Relaxed point defects in CdMg3O4 (Pmmm)

Each is one defect in a periodic cell, named by the atoms that it adds and removes. Nearby atoms may have rearranged, and its site needn't be the most stable one. Unless it was free, the lattice is the bulk crystal's, which may come from another functional.

Cu in place of one Mg atom (Cd10CuMg29O40, charge -1), relaxed in r2SCAN:
80
Lattice="6.1197 -6.2069 -4.3808 6.1197 6.2069 -4.3808 9.1796 0 4.3808" pbc="T T T"
Mg 10.706 -1.613 -6.58
O 9.184 -0.001 -6.574
O 12.24 0.009 -6.577
O 15.31 -0.006 -6.566
Mg 10.735 1.647 -6.599
O 9.186 3.106 -6.563
Cd 6.126 -6.165 -4.384
O 7.742 -4.533 -4.381
Cu 6.124 -3.104 -4.382
Mg 9.192 -3.104 -4.382
Mg 12.249 -3.105 -4.392
O 7.732 -1.682 -4.384
O 10.731 -1.728 -4.389
O 13.763 -1.721 -4.419
O 16.837 -1.726 -4.418
Cd 6.122 -0.043 -4.383
Cd 9.208 0.014 -4.383
Cd 12.25 0.006 -4.386
Cd 15.297 -0.008 -4.38
Cd 18.339 -0.015 -4.384
O 7.647 1.722 -4.379
O 16.814 1.727 -4.377
Mg 6.123 3.103 -4.383
Mg 9.182 3.1 -4.378
Mg 12.248 3.104 -4.354
O 7.647 4.481 -4.383
O 10.71 1.724 -4.35
O 13.783 1.72 -4.347
O 15.299 -3.103 -2.355
Mg 7.64 -4.565 -2.218
Mg 10.715 -4.591 -2.192
Mg 13.79 -4.561 -2.171
O 9.183 -3.105 -2.189
O 12.243 -3.102 -2.196
Mg 4.617 -1.646 -2.22
Mg 7.637 -1.644 -2.216
Mg 10.712 -1.616 -2.193
Mg 13.789 -1.645 -2.17
Mg 16.811 -1.648 -2.167
O 3.063 0 -2.193
O 6.122 -0.009 -2.196
O 9.187 0.002 -2.186
O 12.235 0.004 -2.201
O 15.307 -0.01 -2.188
Mg 4.588 1.611 -2.197
Mg 7.648 1.611 -2.203
Mg 10.713 1.617 -2.194
Mg 13.779 1.612 -2.182
Mg 16.841 1.612 -2.186
O 6.117 3.103 -2.204
O 9.177 3.103 -2.197
O 12.251 3.102 -2.189
O 15.31 3.102 -2.181
Mg 7.648 4.594 -2.204
Mg 10.715 4.589 -2.192
Mg 13.779 4.595 -2.183
O 6.13 -3.106 -2.032
O 13.697 -4.527 -0.003
Mg 9.177 -3.103 0.008
Mg 12.236 -3.106 -0.002
O 4.588 -1.727 0.027
O 7.662 -1.72 0.031
O 10.694 -1.729 -0.001
O 13.686 -1.675 -0.007
Cd 3.092 -0.019 -0.003
Cd 6.13 -0.007 -0.005
Cd 9.177 0.006 0.001
Cd 12.216 0.017 -0.002
O 4.613 1.728 -0.004
O 7.645 1.719 -0.034
O 10.719 1.726 -0.034
O 13.78 1.725 -0.004
Mg 9.179 3.102 -0.032
Mg 12.245 3.105 -0.007
O 13.779 4.485 -0.006
Mg 10.718 -1.612 2.192
O 6.117 -0.004 2.181
O 9.184 0.009 2.19
Mg 10.69 1.645 2.216
O 12.24 3.101 2.179

Cu in place of one Mg atom (Cd10CuMg29O40, charge +1, atomic moments summing to 1.9 μB), relaxed in r2SCAN:
80
Lattice="6.1197 -6.2069 -4.3808 6.1197 6.2069 -4.3808 9.1796 0 4.3808" pbc="T T T"
O 9.171 -3.105 -6.565
Mg 10.712 -1.625 -6.572
O 9.184 -0.001 -6.574
O 12.242 0.009 -6.58
O 15.296 0.005 -6.585
Mg 10.714 1.612 -6.568
O 7.624 -4.453 -4.382
Cu 6.123 -3.104 -4.383
Mg 9.194 -3.104 -4.383
Mg 12.243 -3.104 -4.381
O 7.624 -1.754 -4.386
O 10.704 -1.72 -4.384
O 13.777 -1.73 -4.377
O 16.82 -1.731 -4.375
Cd 6.124 0.023 -4.383
Cd 9.197 0.012 -4.386
Cd 12.249 -0.004 -4.382
Cd 15.298 0.004 -4.385
Cd 18.35 -0.013 -4.38
O 7.66 1.722 -4.386
O 10.727 1.73 -4.391
O 13.769 1.729 -4.39
O 16.842 1.719 -4.382
Mg 6.123 3.103 -4.383
Mg 9.188 3.103 -4.389
O 7.659 4.483 -4.39
Cd 6.124 6.183 -4.384
Mg 12.249 3.103 -4.333
O 6.126 -3.105 -2.261
Mg 7.658 -4.596 -2.186
Mg 10.715 -4.585 -2.192
Mg 13.767 -4.596 -2.198
O 3.075 -3.103 -2.201
O 9.18 -3.105 -2.198
O 12.248 -3.103 -2.187
Mg 4.596 -1.613 -2.188
Mg 7.66 -1.613 -2.188
Mg 10.713 -1.623 -2.193
Mg 13.768 -1.611 -2.2
Mg 16.831 -1.614 -2.198
O 3.064 0 -2.193
O 6.124 -0.011 -2.199
O 9.177 -0.007 -2.203
O 12.251 -0.006 -2.183
O 15.304 -0.011 -2.186
Mg 4.594 1.623 -2.191
Mg 7.651 1.62 -2.198
Mg 10.713 1.617 -2.191
Mg 13.777 1.619 -2.187
Mg 16.835 1.623 -2.194
O 6.124 3.103 -2.193
O 9.187 3.104 -2.199
O 12.24 3.102 -2.187
O 15.304 3.102 -2.193
Mg 7.65 4.587 -2.199
Mg 10.714 4.589 -2.195
Mg 13.776 4.585 -2.188
O 15.3 -3.104 -2.124
Mg 9.178 3.103 -0.053
O 13.803 -4.454 0
Mg 9.184 -3.104 -0.004
Mg 12.233 -3.105 -0.001
O 13.803 -1.754 -0.003
O 4.606 -1.731 -0.013
O 7.649 -1.73 -0.013
O 10.722 -1.721 -0.004
Cd 3.076 -0.013 -0.006
Cd 6.13 0.003 -0.001
Cd 9.178 -0.004 -0.003
Cd 12.23 0.012 0.001
O 4.585 1.719 -0.001
O 7.658 1.729 0.008
O 10.701 1.73 0.007
O 13.767 1.723 0.004
Mg 12.239 3.103 0.003
O 13.767 4.484 0
Mg 10.713 -1.624 2.186
O 6.13 0.005 2.198
O 9.183 0.01 2.194
Mg 10.711 1.612 2.183

Cu in place of one Mg atom (Cd10CuMg29O40, charge +2, atomic moments summing to 0.9 μB), loosely relaxed in r2SCAN:
80
Lattice="6.1197 -6.2069 -4.3808 6.1197 6.2069 -4.3808 9.1796 0 4.3808" pbc="T T T"
Mg 10.709 -1.626 -6.572
O 9.183 -0.001 -6.574
O 12.242 0.01 -6.573
O 15.287 0.013 -6.586
Mg 10.716 1.62 -6.557
O 7.592 -4.448 -4.382
Cu 6.124 -3.104 -4.383
Mg 9.185 -3.103 -4.384
Mg 12.242 -3.105 -4.382
O 7.61 -1.76 -4.388
O 10.708 -1.717 -4.384
O 13.783 -1.721 -4.379
O 16.826 -1.721 -4.384
Cd 6.124 0.019 -4.384
Cd 9.187 0.004 -4.385
Cd 12.243 -0.005 -4.378
Cd 15.304 0.004 -4.389
Cd 18.359 -0.005 -4.382
O 7.651 1.717 -4.384
O 10.72 1.72 -4.383
O 13.764 1.72 -4.388
O 16.839 1.716 -4.382
Mg 6.124 3.103 -4.383
Mg 9.188 3.101 -4.382
O 7.667 4.487 -4.388
Cd 6.124 6.187 -4.382
Mg 12.248 3.103 -4.327
Mg 7.654 -4.587 -2.176
Mg 10.714 -4.58 -2.193
Mg 13.766 -4.589 -2.206
O 3.077 -3.103 -2.197
O 6.127 -3.104 -2.24
O 9.181 -3.106 -2.195
O 12.246 -3.102 -2.19
O 18.35 -3.105 -2.188
Mg 4.604 -1.623 -2.176
Mg 7.661 -1.62 -2.18
Mg 10.712 -1.628 -2.193
Mg 13.773 -1.621 -2.21
Mg 16.83 -1.622 -2.211
O 3.064 0 -2.193
O 6.119 -0.013 -2.197
O 9.172 -0.013 -2.201
O 12.26 -0.014 -2.181
O 15.305 -0.011 -2.193
Mg 4.591 1.629 -2.19
Mg 7.645 1.621 -2.193
Mg 10.709 1.622 -2.19
Mg 13.78 1.624 -2.19
Mg 16.837 1.626 -2.194
O 6.12 3.104 -2.192
O 9.184 3.103 -2.193
O 12.242 3.102 -2.193
O 15.307 3.102 -2.193
Mg 7.647 4.582 -2.196
Mg 10.717 4.584 -2.196
Mg 13.781 4.585 -2.193
O 15.299 -3.104 -2.146
Mg 9.179 3.103 -0.058
O 13.817 -4.448 0.002
Mg 9.185 -3.103 -0.003
Mg 12.243 -3.105 -0.002
O 13.836 -1.761 -0.003
O 4.608 -1.719 -0.006
O 7.657 -1.723 -0.011
O 10.737 -1.719 -0.003
Cd 3.069 -0.007 -0.006
Cd 6.127 0.005 0
Cd 9.18 -0.007 -0.005
Cd 12.238 0.005 0
O 4.57 1.717 -0.002
O 7.65 1.722 0.006
O 10.699 1.718 0.001
O 13.76 1.719 0.003
Mg 12.238 3.105 -0.004
O 13.776 4.489 -0.002
Mg 10.717 -1.63 2.185
O 6.135 0.012 2.196
O 9.189 0.011 2.193
Mg 10.703 1.622 2.171

Cu in place of one Mg atom (Cd10CuMg29O40, charge -3), relaxed in r2SCAN:
80
Lattice="6.1197 -6.2069 -4.3808 6.1197 6.2069 -4.3808 9.1796 0 4.3808" pbc="T T T"
Mg 10.684 -1.677 -6.573
O 12.001 -0.184 -6.572
O 15.524 -0.175 -6.562
Mg 10.745 1.605 -6.571
O 9.172 3.095 -6.561
O 7.65 -4.417 -4.615
Mg 6.125 -3.109 -4.364
Mg 9.169 -3.112 -4.356
Mg 12.234 -3.113 -4.377
O 10.706 -1.752 -4.371
O 13.759 -1.766 -4.396
O 16.823 -1.752 -4.355
O 7.647 -1.738 -4.364
Cd 6.131 -0.016 -4.376
Cd 9.215 -0.017 -4.386
Cd 12.313 0.047 -4.433
Cd 15.246 0.045 -4.422
Cd 18.36 -0.015 -4.375
O 7.654 1.721 -4.372
O 10.713 1.734 -4.375
O 16.836 1.74 -4.377
Mg 6.123 3.101 -4.361
Mg 9.185 3.095 -4.37
Mg 12.252 3.093 -4.389
O 7.654 4.442 -4.36
Cd 6.174 -6.162 -4.329
O 13.775 1.79 -4.134
Cu 7.654 -4.559 -2.184
Mg 10.678 -4.603 -2.176
Mg 13.771 -4.598 -2.18
O 12.246 -3.112 -2.185
O 15.278 -3.093 -2.223
O 6.044 -3.028 -2.191
O 9.26 -3.024 -2.18
Mg 7.649 -1.665 -2.187
Mg 4.564 -1.605 -2.164
Mg 10.736 -1.602 -2.212
Mg 13.765 -1.619 -2.206
Mg 16.803 -1.609 -2.211
O 3.1 -0.026 -2.175
O 6.122 0.013 -2.182
O 9.177 0.015 -2.187
O 12.2 -0.026 -2.197
O 15.263 -0.022 -2.192
O 18.243 -0.004 -2.189
Mg 4.591 1.589 -2.176
Mg 7.651 1.589 -2.184
Mg 10.711 1.589 -2.194
Mg 16.829 1.606 -2.186
O 6.119 3.049 -2.188
O 9.181 3.051 -2.18
Mg 10.728 4.536 -2.18
Mg 7.647 4.578 -2.188
Mg 13.793 4.595 -2.16
Mg 13.774 1.626 -2.137
O 12.222 3.107 -2.147
O 15.325 3.115 -2.142
O 13.768 -4.466 0.01
Mg 9.176 -3.11 -0.002
Mg 12.24 -3.107 0.008
O 4.588 -1.75 -0.003
O 7.649 -1.738 -0.01
O 10.712 -1.739 0.032
O 13.761 -1.738 -0.022
Cd 6.087 -0.018 0.016
Cd 9.168 -0.017 0.006
Cd 12.239 -0.015 0.004
O 4.591 1.733 0.008
O 7.65 1.718 0.006
O 10.712 1.725 0.009
O 13.771 1.723 0.001
Mg 9.172 3.099 -0.007
Mg 12.24 3.103 0.004
O 13.768 4.456 -0.023
Cd 2.991 0.045 0.059
Mg 10.706 1.624 2.148
Mg 10.712 -1.617 2.214
O 6.231 -0.001 2.199
O 9.208 -0.022 2.203
O 12.252 3.104 2.155

Cu in place of one Mg atom (Cd20CuMg59O80, atomic moments summing to 1 μB), relaxed in r2SCAN:
160
Lattice="6.1197 6.2069 8.7616 6.1197 6.2069 -8.7616 -3.0599 12.4138 0" pbc="T T T"
O 6.119 6.216 -6.565
O 3.065 12.411 -6.573
O 6.116 12.405 -6.565
Mg 4.589 14.029 -6.569
O 3.062 15.519 -6.571
Mg 4.589 17.002 -6.569
Mg 4.613 7.847 -6.55
Mg 7.627 7.845 -6.549
Mg 4.613 10.776 -6.549
O 6.121 9.311 -6.42
Cd 3.06 6.207 -4.381
Cd 6.12 6.209 -4.374
Mg 3.06 9.309 -4.368
Mg 9.18 9.311 -4.366
O 1.528 10.69 -4.378
Cd 3.058 12.414 -4.381
Cd 6.119 12.412 -4.374
O 1.531 14.138 -4.384
O 4.589 14.138 -4.379
O 7.649 14.138 -4.382
Mg 3.059 15.518 -4.38
Mg 6.119 15.516 -4.38
O 1.531 16.897 -4.382
O 4.589 16.896 -4.38
Cd 6.12 18.619 -4.381
O 4.58 7.924 -4.346
O 7.66 7.925 -4.348
Mg 6.12 9.311 -4.34
O 4.58 10.697 -4.348
O 7.66 10.698 -4.347
O 3.051 3.101 -2.199
Mg 1.506 4.567 -2.213
O 3.052 6.199 -2.186
Mg 1.528 7.821 -2.192
Mg 4.585 7.824 -2.181
Mg 7.655 7.826 -2.181
O -0.002 9.308 -2.191
O 3.053 9.308 -2.179
O 6.119 9.311 -2.178
Mg 1.528 10.791 -2.188
Mg 4.585 10.796 -2.182
Mg 7.654 10.797 -2.181
O -0.005 12.415 -2.189
O 3.053 12.417 -2.188
O 6.123 12.42 -2.185
O 9.192 12.422 -2.186
Mg 1.522 14.032 -2.193
Mg 4.59 14.034 -2.189
Mg 7.66 14.036 -2.192
O 3.056 15.516 -2.189
O 6.125 15.518 -2.189
O 9.189 15.52 -2.199
Mg 1.521 16.998 -2.192
Mg 4.59 16.999 -2.188
Mg 7.657 17.002 -2.193
O 3.058 18.616 -2.185
O 6.127 18.618 -2.188
Mg 7.651 20.243 -2.188
O 6.126 21.728 -2.179
Mg 7.653 23.212 -2.191
Cd 0.002 0.005 0
O 1.507 1.743 0.001
Cu 0 3.104 0
Mg 3.047 3.102 -0.001
O 1.504 4.459 0
Cd -0.002 6.202 0
Cd 3.053 6.203 0
O -1.531 7.928 -0.001
O 1.526 7.926 0.001
O 4.587 7.928 0
O 7.653 7.931 0
Mg -0.002 9.309 0
Mg 3.055 9.308 0
Mg 6.12 9.311 0
O -1.53 10.692 0
O 1.525 10.689 0
O 4.587 10.691 0
O 7.654 10.694 -0.001
Cd -0.004 12.414 0
Cd 3.054 12.417 0
Cd 6.121 12.42 -0.001
Cd 9.187 12.419 -0.001
O 1.515 14.139 0
O 4.588 14.14 0
O 7.665 14.141 0
O 10.736 14.162 0
Mg 3.054 15.517 -0.001
Mg 6.125 15.517 0
Mg 9.192 15.519 0.001
O 1.515 16.893 0
O 4.59 16.893 0
O 7.664 16.895 -0.001
O 10.732 16.878 -0.001
Cd 3.058 18.615 0
Cd 6.124 18.616 0
Cd 9.183 18.62 -0.001
O 7.654 20.345 0
Mg 6.125 21.727 0
Mg 9.181 21.725 0
O 7.655 23.109 -0.001
O 3.05 3.1 2.198
Mg 1.508 4.567 2.213
O 3.049 6.199 2.185
Mg 1.527 7.823 2.191
Mg 4.586 7.825 2.18
Mg 7.654 7.825 2.181
O -0.003 9.308 2.19
O 3.053 9.308 2.179
O 6.12 9.311 2.178
Mg 1.528 10.791 2.188
Mg 4.585 10.796 2.181
Mg 7.654 10.798 2.181
O -0.009 12.415 2.189
O 3.052 12.416 2.187
O 6.121 12.42 2.184
O 9.188 12.423 2.185
Mg 1.521 14.032 2.192
Mg 4.589 14.034 2.188
Mg 7.659 14.036 2.191
O 3.054 15.516 2.188
O 6.123 15.518 2.188
O 9.188 15.52 2.198
Mg 1.52 16.998 2.192
Mg 4.589 17 2.188
Mg 7.657 17.002 2.192
O 3.056 18.615 2.184
O 6.125 18.617 2.187
Mg 7.651 20.242 2.188
O 6.126 21.727 2.178
Mg 7.652 23.214 2.191
O 4.58 7.924 4.347
O 7.66 7.924 4.346
Mg 6.12 9.311 4.34
O 4.58 10.696 4.348
O 7.66 10.698 4.346
Cd 3.06 6.207 4.38
Cd 6.12 6.209 4.373
Mg 3.059 9.31 4.366
Mg 9.179 9.311 4.366
O 1.527 10.689 4.377
Cd 3.058 12.414 4.38
Cd 6.119 12.412 4.374
O 1.531 14.138 4.384
O 4.589 14.138 4.379
O 7.649 14.137 4.381
Mg 3.06 15.518 4.38
Mg 6.12 15.516 4.379
O 1.531 16.897 4.382
O 4.589 16.896 4.378
Cd 6.12 18.619 4.38
O 6.118 9.311 6.419
Mg 4.612 7.847 6.549
Mg 7.626 7.845 6.548
Mg 4.613 10.776 6.549
O 6.124 6.216 6.564
O 3.068 12.411 6.573
O 6.121 12.405 6.564
Mg 4.59 14.031 6.569
O 3.062 15.519 6.571
Mg 4.59 17.004 6.569
